Relaxed structures: Fm-3m NaBr(100) on I4/mmm Sm2O2Te(103)

4 cells of NaBr(100) on 2 of Sm2O2Te(103), with [011] along [010]; the film is strained by +4.7% and −4.2% in the plane and +0.0% along its normal. The learned potential PET-MAD placed the film on the substrate, for up to three pairs of terminations. DFT then relaxed up to 6 Å on each side of the interface, with the rest of the substrate held and the rest of the film rigid, and the same atoms of each slab alone.

The interface (28 Br, 28 Na, 28 O, 28 Sm and 14 Te atoms), relaxed in r2SCAN+rVV10:
126
Lattice="3.9914 0 0 0 17.437 0 0 0 51.84" pbc="T T F"
O 1.997 3.947 6.771
O 0.002 12.665 6.771
Te 1.985 7.798 7.375
Te 3.98 16.517 7.375
Sm 1.995 1.825 7.492
Sm 3.99 4.696 7.467
Sm 3.99 10.543 7.492
Sm 1.994 13.415 7.467
O 0 2.618 8.135
O 1.996 11.336 8.135
O 1.996 1.351 9.602
O 0 10.069 9.602
Sm 3.989 7.877 10.124
Sm 1.993 16.595 10.124
Te 2.002 5.001 10.168
Te 0.006 13.719 10.168
Sm 3.99 2.073 10.327
Sm 1.994 10.791 10.327
O 1.996 8.667 10.918
O 0 17.386 10.918
O 0 7.29 12.27
O 1.996 16.008 12.27
Sm 0 5.093 12.94
Sm 1.996 13.812 12.94
Te 1.996 2.245 12.995
Sm 1.996 8.116 13.05
Te 0 10.964 12.995
Sm 0 16.834 13.05
O 1.996 5.919 13.72
O 0 14.638 13.72
O 0 4.549 15.171
O 1.996 13.267 15.171
Sm 0 2.352 15.841
Sm 1.996 11.071 15.841
Te 0 8.223 15.896
Te 1.996 16.941 15.896
Sm 1.996 5.375 15.951
Sm 0 14.094 15.951
O 1.996 3.178 16.622
O 0 11.897 16.622
O 0 1.808 18.072
O 1.996 10.526 18.072
Sm 1.996 8.33 18.743
Sm 0 17.048 18.743
Te 0 5.482 18.798
Te 1.996 14.2 18.798
Sm 1.996 2.634 18.853
Sm 0 11.353 18.853
O 1.996 0.437 19.523
O 0 9.156 19.523
O 1.977 7.766 20.956
O 0.019 16.484 20.956
Sm 1.94 5.576 21.613
Sm 0.057 14.295 21.612
Te 3.969 2.751 21.731
Te 2.017 11.47 21.731
Sm 3.975 8.603 21.761
Sm 2.013 17.322 21.761
O 3.939 6.383 22.39
O 2.049 15.102 22.389
O 1.883 5.047 23.886
O 0.114 13.767 23.886
Te 3.883 0.004 24.511
Te 2.108 8.724 24.512
Sm 1.801 2.885 24.608
Sm 3.889 5.9 24.595
Sm 0.195 11.604 24.607
Sm 2.1 14.62 24.594
O 3.797 3.726 25.372
O 2.194 12.446 25.372
Br 1.086 6.187 27.525
Na 2.706 8.525 27.528
Br 0.943 14.92 27.531
Na 3.288 17.241 27.529
Br 1.443 1.908 27.68
Na 3.415 3.922 27.654
Br 0.561 10.628 27.681
Na 2.58 12.64 27.654
Na 1.008 6.253 30.53
Br 2.943 8.416 30.519
Na 1.01 14.974 30.532
Br 3.065 17.137 30.521
Na 1.085 1.891 30.574
Br 3.067 4.085 30.567
Na 0.931 10.609 30.574
Br 2.941 12.804 30.567
Br 1.009 1.894 33.49
Na 3.005 4.074 33.49
Br 1.009 6.253 33.49
Na 3.005 8.433 33.49
Br 1.009 10.613 33.49
Na 3.005 12.792 33.49
Br 1.009 14.972 33.49
Na 3.005 17.151 33.49
Na 1.009 1.894 36.436
Br 3.005 4.074 36.436
Na 1.009 6.253 36.436
Br 3.005 8.433 36.436
Na 1.009 10.613 36.436
Br 3.005 12.792 36.436
Na 1.009 14.972 36.436
Br 3.005 17.151 36.436
Br 1.009 1.894 39.382
Na 3.005 4.074 39.382
Br 1.009 6.253 39.382
Na 3.005 8.433 39.382
Br 1.009 10.613 39.382
Na 3.005 12.792 39.382
Br 1.009 14.972 39.382
Na 3.005 17.151 39.382
Na 1.02 1.897 42.349
Br 3.006 4.071 42.309
Na 1.02 6.257 42.349
Br 3.006 8.43 42.309
Na 1.02 10.616 42.349
Br 3.006 12.79 42.309
Na 1.02 14.975 42.349
Br 3.006 17.149 42.309
Na 3.011 4.072 45.202
Na 3.011 8.431 45.202
Na 3.011 12.79 45.202
Na 3.011 17.149 45.202
Br 1.013 1.89 45.334
Br 1.013 6.249 45.334
Br 1.013 10.608 45.334
Br 1.013 14.968 45.334

The strained slab of Fm-3m NaBr(100) alone (28 Br and 28 Na atoms), relaxed in r2SCAN+rVV10:
56
Lattice="3.9914 0 0 0 17.437 0 0 0 32" pbc="T T F"
Br 1.017 1.954 7.104
Br 1.019 6.306 7.11
Br 1.01 10.665 7.109
Br 1.013 15.032 7.107
Na 3.026 4.125 7.238
Na 3.006 8.483 7.24
Na 3.01 12.848 7.232
Na 3.013 17.206 7.236
Na 1.016 1.952 10.082
Br 3.011 4.131 10.126
Na 1.015 6.312 10.077
Br 3.002 8.489 10.129
Na 1.01 10.669 10.076
Br 3.009 12.846 10.119
Na 1.011 15.035 10.078
Br 3.002 17.21 10.123
Br 1.01 1.945 13.053
Na 3.006 4.125 13.053
Br 1.01 6.304 13.053
Na 3.006 8.484 13.053
Br 1.01 10.664 13.053
Na 3.006 12.843 13.053
Br 1.01 15.023 13.053
Na 3.006 17.203 13.053
Na 1.01 1.945 15.999
Br 3.006 4.125 15.999
Na 1.01 6.304 15.999
Br 3.006 8.484 15.999
Na 1.01 10.664 15.999
Br 3.006 12.843 15.999
Na 1.01 15.023 15.999
Br 3.006 17.203 15.999
Br 1.01 1.945 18.945
Na 3.006 4.125 18.945
Br 1.01 6.304 18.945
Na 3.006 8.484 18.945
Br 1.01 10.664 18.945
Na 3.006 12.843 18.945
Br 1.01 15.023 18.945
Na 3.006 17.203 18.945
Na 1.021 1.948 21.912
Br 3.007 4.122 21.872
Na 1.021 6.308 21.912
Br 3.007 8.482 21.872
Na 1.021 10.667 21.912
Br 3.007 12.841 21.872
Na 1.021 15.026 21.912
Br 3.007 17.2 21.872
Na 3.012 4.123 24.765
Na 3.012 8.482 24.765
Na 3.012 12.841 24.765
Na 3.012 17.2 24.765
Br 1.014 1.941 24.896
Br 1.014 6.3 24.896
Br 1.014 10.659 24.896
Br 1.014 15.019 24.896
